Relaxed surfaces of BaSm2FeS5 (I4/mcm)

Miller indices refer to the conventional cell with roughly a = 7.8 Å, c = 13.5 Å. A slab's termination, or an adsorbate's site, needn't be the most stable one. Unless it was free, the lattice is the bulk crystal's, which may come from another functional.

A (112) slab (4 Ba, 4 Fe, 20 S and 8 Sm atoms, net moment 16 μB), relaxed in RPBE with the first 12 atoms held:
36
Lattice="8.8159 0 0 0 11.1777 0 0 0 24.4445" pbc="T T F"
S 4.908 1.151 11.215
S 4.908 4.438 11.215
Sm 2.347 2.794 11.469
S 8.409 2.794 11.959
S 1.73 0 12.222
Fe 6.138 2.794 12.222
S 1.73 5.589 12.222
Fe 6.138 8.383 12.222
S 3.866 8.383 12.486
Sm 1.112 8.383 12.975
S 7.367 6.739 13.23
S 7.367 10.027 13.23
S 5.189 0.02 8.025
S 7.453 3.242 8.238
Fe 0.882 3.059 8.346
S 2.594 4.534 8.514
Sm 4.818 2.536 8.731
S 1.947 1.203 9.005
Ba 7.862 11.052 9.842
S 5.797 8.156 9.877
S 1.302 8.387 9.941
Sm 3.547 10.235 10.029
Ba 7.979 5.722 10.17
Sm 3.42 6.559 10.304
Sm 0.04 0.97 14.141
Ba 4.297 0.133 14.274
Sm 8.729 4.646 14.415
S 2.158 2.798 14.503
S 6.478 2.567 14.568
Ba 4.414 5.464 14.602
S 1.512 6.792 15.44
Sm 7.457 8.125 15.714
S 0.866 10.122 15.93
Fe 2.577 8.648 16.098
S 4.823 8.831 16.206
S 7.086 5.609 16.419

A (112) slab with O added as an adsorbate (4 Ba, 4 Fe, 1 O, 20 S and 8 Sm atoms, net moment 18 μB), relaxed in RPBE with the first 22 atoms held:
37
Lattice="8.8159 0 0 0 11.1777 0 0 0 24.4445" pbc="T T F"
S 5.189 0.02 6.775
S 7.453 3.242 6.988
Fe 0.882 3.059 7.096
S 2.594 4.534 7.264
Sm 4.818 2.536 7.481
S 1.947 1.203 7.755
S 5.797 8.156 8.627
Ba 7.862 11.052 8.592
S 1.302 8.387 8.691
Sm 3.547 10.235 8.779
Ba 7.979 5.722 8.92
Sm 3.42 6.559 9.054
S 4.908 1.151 9.965
S 4.908 4.438 9.965
Sm 2.347 2.794 10.219
S 8.409 2.794 10.709
S 1.73 0 10.972
Fe 6.138 2.794 10.972
S 1.73 5.589 10.972
Fe 6.138 8.383 10.972
S 3.866 8.383 11.236
Sm 1.112 8.383 11.725
S 7.527 10.018 11.468
S 7.394 6.8 11.922
Sm 8.473 0.905 13.055
Sm 8.749 4.726 13.242
S 6.302 2.914 13.266
S 1.935 2.744 13.357
Ba 4.3 0.328 13.512
Ba 4.574 5.607 13.482
S 1.724 6.622 14.161
O 6.848 11.002 14.169
Sm 7.226 8.848 14.31
S 1.035 10.011 14.379
Fe 2.498 8.463 15.01
S 7.187 6.022 15.099
S 4.63 8.782 15.238

A (112) slab with CO added as an adsorbate (4 Ba, 1 C, 4 Fe, 1 O, 20 S and 8 Sm atoms, net moment 14.6 μB), relaxed in RPBE with the first 22 atoms held:
38
Lattice="8.8159 0 0 0 11.1777 0 0 0 24.4445" pbc="T T F"
S 5.189 0.02 6.775
S 7.453 3.242 6.988
Fe 0.882 3.059 7.096
S 2.594 4.534 7.264
Sm 4.818 2.536 7.481
S 1.947 1.203 7.755
S 5.797 8.156 8.627
Ba 7.862 11.052 8.592
S 1.302 8.387 8.691
Sm 3.547 10.235 8.779
Ba 7.979 5.722 8.92
Sm 3.42 6.559 9.054
S 4.908 1.151 9.965
S 4.908 4.438 9.965
Sm 2.347 2.794 10.219
S 8.409 2.794 10.709
S 1.73 0 10.972
Fe 6.138 2.794 10.972
S 1.73 5.589 10.972
Fe 6.138 8.383 10.972
S 3.866 8.383 11.236
Sm 1.112 8.383 11.725
S 7.422 6.748 11.923
S 7.287 10.051 11.97
Sm 0.024 0.96 12.872
Ba 4.248 0.071 13.057
Sm 8.784 4.652 13.17
S 6.442 2.549 13.297
S 2.142 2.77 13.254
Ba 4.438 5.514 13.385
S 1.57 6.766 14.156
S 0.978 9.98 14.393
Sm 7.493 8.082 14.463
S 4.863 8.674 14.846
S 7.135 5.571 15.159
Fe 2.604 8.529 15.17
C 2.54 8.71 16.917
O 2.489 8.811 18.078

A (112) slab (4 Ba, 4 Fe, 20 S and 8 Sm atoms, net moment 16 μB), relaxed in RPBE with the first 22 atoms held:
36
Lattice="8.8159 0 0 0 11.1777 0 0 0 24.4445" pbc="T T F"
S 5.189 0.02 6.775
S 7.453 3.242 6.988
Fe 0.882 3.059 7.096
S 2.594 4.534 7.264
Sm 4.818 2.536 7.481
S 1.947 1.203 7.755
S 5.797 8.156 8.627
Ba 7.862 11.052 8.592
S 1.302 8.387 8.691
Sm 3.547 10.235 8.779
Ba 7.979 5.722 8.92
Sm 3.42 6.559 9.054
S 4.908 1.151 9.965
S 4.908 4.438 9.965
Sm 2.347 2.794 10.219
S 8.409 2.794 10.709
S 1.73 0 10.972
Fe 6.138 2.794 10.972
S 1.73 5.589 10.972
Fe 6.138 8.383 10.972
S 3.866 8.383 11.236
Sm 1.112 8.383 11.725
S 7.426 6.757 11.911
S 7.335 10.015 12.017
Sm 0.032 0.967 12.887
Ba 4.288 0.14 13.032
Sm 8.723 4.647 13.149
S 6.476 2.563 13.314
S 2.152 2.8 13.253
Ba 4.384 5.454 13.331
S 1.504 6.784 14.199
Sm 7.442 8.136 14.43
S 0.866 10.118 14.669
Fe 2.574 8.64 14.839
S 4.812 8.838 14.959
S 7.051 5.617 15.116

A (112) slab (6 Ba, 6 Fe, 30 S and 12 Sm atoms, net moment 24 μB), relaxed in r2SCAN:
54
Lattice="8.7031 0 0 0 11.0343 0 0 0 28.6007" pbc="T T F"
S 5.138 11.017 8.093
Fe 0.873 2.996 8.31
S 7.353 3.116 8.276
S 2.531 4.493 8.46
Sm 4.734 2.484 8.727
S 1.948 1.165 8.967
S 5.618 7.99 9.749
S 1.235 8.28 9.942
Ba 7.773 10.982 9.937
Sm 3.484 10.111 10.065
Ba 7.818 5.602 10.15
Sm 3.321 6.436 10.251
S 4.875 4.346 11.074
S 4.834 1.141 11.258
Sm 2.355 2.717 11.392
S 8.336 2.745 11.942
Fe 5.945 8.222 11.986
S 1.65 5.466 12.147
Fe 6.122 2.767 12.22
S 1.714 11.029 12.217
S 3.781 8.276 12.57
Sm 1.023 8.315 12.827
S 7.257 9.869 13.06
S 7.266 6.673 13.175
S 2.427 2.787 14.148
Sm 8.662 0.897 14.3
Sm 8.662 4.533 14.3
Ba 4.311 5.534 14.3
Ba 4.311 11.016 14.3
S 6.194 2.787 14.453
S 1.356 6.673 15.425
S 1.365 9.869 15.541
Sm 7.599 8.315 15.774
S 4.841 8.276 16.031
Fe 2.499 2.767 16.38
S 6.907 11.029 16.383
S 6.972 5.466 16.454
Fe 2.676 8.222 16.614
S 0.286 2.745 16.658
Sm 6.267 2.717 17.209
S 3.788 1.141 17.342
S 3.747 4.346 17.527
Sm 5.301 6.436 18.35
Ba 0.804 5.602 18.45
Sm 5.138 10.111 18.536
S 7.387 8.28 18.658
Ba 0.849 10.982 18.663
S 3.004 7.99 18.852
S 6.674 1.165 19.634
Sm 3.888 2.484 19.874
S 6.091 4.493 20.141
Fe 7.749 2.996 20.291
S 1.269 3.116 20.325
S 3.484 11.017 20.508

A (112) slab (6 Ba, 6 Fe, 30 S and 12 Sm atoms, net moment 24 μB), relaxed in r2SCAN with the first 21 atoms held:
54
Lattice="8.7031 0 0 0 11.0343 0 0 0 28.3642" pbc="T T F"
S 3.145 1.12 11.93
S 3.145 4.397 11.93
Sm 0.617 2.759 12.167
S 6.597 2.759 12.642
S 0 0 12.92
Fe 4.352 2.759 12.92
S 0 5.517 12.92
Fe 4.352 8.276 12.92
S 2.106 8.276 13.198
Sm 8.086 8.276 13.672
S 5.558 6.637 13.909
S 5.558 9.914 13.909
S 0.686 2.759 14.93
Ba 2.603 0 15.053
Sm 6.954 0.973 15.053
Sm 6.954 4.544 15.053
Ba 2.603 5.517 15.053
S 4.52 2.759 15.176
S 8.35 6.637 16.197
S 8.35 9.914 16.197
Sm 5.823 8.276 16.434
S 1.065 7.466 7.901
Sm 3.577 8.181 8.06
S 3.72 5.491 8.647
S 3.45 10.861 8.66
Fe 8.587 9.03 8.842
Fe 7.93 2.316 8.956
S 8.669 0.219 9.052
S 5.804 2.678 9.067
Sm 3.222 2.778 9.469
S 0.605 3.941 9.548
Sm 1.67 6.345 10.688
S 3.998 8.179 10.653
Ba 6.066 5.432 10.845
S 7.946 8.126 10.783
Ba 6.006 10.967 10.874
Sm 1.8 10.075 10.952
S 3.076 8.277 16.669
S 5.202 5.538 17.036
S 5.202 11.013 17.033
Fe 0.85 2.76 17.25
Fe 0.936 8.275 17.358
S 7.234 2.757 17.454
S 1.929 1.014 18.141
S 1.93 4.502 18.145
Sm 4.419 2.759 18.375
Sm 3.635 6.413 19.072
Sm 3.633 10.138 19.07
Ba 7.604 5.586 19.164
Ba 7.604 10.965 19.164
S 5.753 8.276 19.279
S 1.348 8.276 19.613
S 4.962 0.951 20.372
S 4.963 4.566 20.374

A (102) slab (8 Ba, 8 Fe, 40 S and 16 Sm atoms, net moment 32 μB), relaxed in r2SCAN:
72
Lattice="7.8024 0 0 0 20.609 0 0 0 25.094" pbc="T T F"
S 1.327 3.45 7.947
S 6.476 13.754 7.947
S 4.69 8.572 8.071
S 3.112 18.876 8.071
Sm 2.299 0.919 8.275
Sm 5.503 11.224 8.275
Fe 0.241 5.062 8.944
Ba 3.768 5.286 8.879
S 0.077 10.281 8.862
Fe 7.562 15.366 8.944
Ba 4.034 15.591 8.879
S 7.725 20.585 8.862
S 4.825 1.985 9.019
S 2.977 12.289 9.019
S 1.113 7.085 9.189
S 6.689 17.389 9.189
Sm 2.597 9.421 9.704
Sm 5.205 19.725 9.704
Sm 6.47 8.255 10.288
Sm 1.332 18.559 10.288
S 6.504 5.227 10.535
S 1.298 15.531 10.535
S 2.651 0.314 11
S 5.152 10.618 11
Fe 3.894 2.199 11.063
Fe 3.908 12.504 11.063
Ba 7.728 2.202 11.266
S 3.867 7.346 11.32
Ba 0.075 12.506 11.266
S 3.936 17.651 11.32
S 2.728 4.11 11.77
S 5.074 14.414 11.77
S 1.153 9.373 12.034
S 6.65 19.677 12.034
Sm 1.217 6.419 12.103
Sm 6.586 16.724 12.103
Sm 5.118 5.328 12.991
Sm 2.685 15.632 12.991
S 5.054 2.375 13.06
S 2.749 12.679 13.06
S 6.629 7.638 13.324
S 1.173 17.942 13.324
S 7.768 4.401 13.774
Ba 3.827 9.545 13.828
S 0.035 14.705 13.774
Ba 3.976 19.85 13.828
Fe 7.795 9.548 14.031
Fe 0.007 19.852 14.031
S 1.25 1.129 14.094
S 6.552 11.433 14.094
S 2.603 6.52 14.559
S 5.199 16.825 14.559
Sm 2.569 3.492 14.806
Sm 5.233 13.797 14.806
Sm 6.498 2.326 15.39
Sm 1.304 12.631 15.39
S 5.014 4.663 15.905
S 2.788 14.967 15.905
S 0.924 9.762 16.075
S 6.879 20.067 16.075
S 3.978 1.467 16.232
Ba 7.669 6.461 16.215
Fe 4.142 6.686 16.15
S 3.824 11.771 16.232
Ba 0.133 16.765 16.215
Fe 3.661 16.99 16.15
Sm 1.602 0.523 16.819
Sm 6.201 10.828 16.819
S 0.789 3.175 17.023
S 7.013 13.48 17.023
S 5.228 8.297 17.147
S 2.574 18.602 17.147

A (001) slab (4 Ba, 4 Fe, 20 S and 8 Sm atoms, net moment 16 μB), relaxed in r2SCAN with the first 14 atoms held:
36
Lattice="7.8024 0 0 0 7.8024 0 0 0 29.2618" pbc="T T F"
S 0 0 12.826
Sm 2.639 1.262 12.826
Sm 6.54 2.639 12.826
S 3.901 3.901 12.826
Sm 1.262 5.164 12.826
Sm 5.164 6.54 12.826
S 5.06 1.159 14.631
S 1.159 2.743 14.631
S 6.644 5.06 14.631
S 2.743 6.644 14.631
Ba 0 0 16.191
Fe 3.901 0 16.191
Fe 0 3.901 16.191
Ba 3.901 3.901 16.191
S 6.633 2.607 7.99
S 5.07 6.509 7.99
Ba 7.576 0.001 9.42
Ba 4.128 3.902 9.42
Fe 7.565 3.563 9.64
Fe 4.139 7.464 9.64
S 1.353 2.72 10.913
S 2.549 6.621 10.913
S 4.988 1.133 11.095
S 6.716 5.034 11.095
S 2.766 1.356 17.646
S 1.136 5.257 17.646
S 6.803 2.612 17.837
S 4.901 6.514 17.837
Sm 5.102 1.048 19.397
Sm 6.602 4.95 19.397
Sm 1.494 1.903 19.973
S 4.157 3.686 20.024
Sm 2.407 5.804 19.973
S 7.547 7.587 20.024
S 3.276 0.239 21.206
S 0.625 4.14 21.206

A (101) slab (8 Ba, 8 Fe, 40 S and 16 Sm atoms, net moment 32 μB), relaxed in r2SCAN:
72
Lattice="8.7031 0 0 -1.7081 13.9493 0 0 0 29.301" pbc="T T F"
S 0.875 0.596 7.643
S 3.727 12.402 7.886
S 0.224 5.463 8.059
Sm 0.764 2.985 8.97
Sm 5.812 13.682 9.006
S 1.547 9.182 9.139
S 6.691 2.402 9.199
Sm 4.149 10.168 9.226
Ba 1.068 12.734 9.529
S 6.772 11.079 9.626
S 3.253 4.121 9.653
Ba 6.298 5.546 9.701
Fe -0.555 9.354 9.774
Fe 4.577 2.369 9.857
Sm 1.614 6.403 10.141
S 4.197 7.764 10.817
S 0.618 0.947 11.084
S -0.706 7.783 11.331
S 4.43 0.85 11.417
S 0.046 4.336 11.404
S 3.484 11.316 11.448
Sm 6.969 2.123 12.337
Sm 1.785 9.26 12.379
S 5.622 4.62 12.747
S 0.378 11.647 12.726
Fe 4.454 6.569 12.844
Ba 6.14 10.097 12.931
Fe -0.928 13.551 12.889
Ba 2.587 3.07 13.023
S 2.159 6.434 13.117
S 5.603 13.387 13.381
Sm -0.563 6.094 13.608
Sm 2.877 13.082 13.619
S -0.379 3.207 14.62
S 0.027 8.71 14.624
S 3.148 10.221 14.595
S 2.058 0.261 14.706
S 5.178 1.772 14.677
S 5.585 7.275 14.681
Sm 5.768 4.388 15.693
Sm 0.62 11.35 15.682
S 6.598 11.045 15.92
S 3.047 4.049 16.184
Ba 2.618 7.412 16.278
Ba 7.769 0.385 16.37
Fe 4.426 10.881 16.412
Fe 0.752 3.914 16.457
S -0.416 5.862 16.554
S 3.12 12.785 16.575
Sm 3.42 1.223 16.922
Sm 6.94 8.359 16.964
S 5.16 6.147 17.897
S 0.775 9.633 17.884
S 0.014 13.116 17.853
S 5.912 2.699 17.97
S 4.587 9.535 18.217
S 1.009 2.718 18.484
Sm 3.591 4.08 19.16
Fe 0.628 8.114 19.444
Fe 5.76 1.128 19.527
Ba 7.61 4.936 19.6
S 1.953 6.361 19.648
S 5.428 13.353 19.675
Ba 2.429 11.698 19.772
Sm 1.057 0.314 20.075
S 7.217 8.08 20.102
S 3.658 1.301 20.162
Sm 4.441 7.497 20.331
Sm 6.388 10.75 20.295
S 4.981 5.02 21.242
S -0.23 12.03 21.415
S 4.33 9.886 21.658
